Relaxed crystal structures

HoAl (Cmcm), relaxed in r2SCAN:
{"group": "Cmcm", "cell": {"a": 3.779, "b": 11.582, "c": 4.381}, "sites": [["Ho", "4c", 0, 0.154, 0.25], ["Al", "4c", 0, 0.433, 0.25]]}
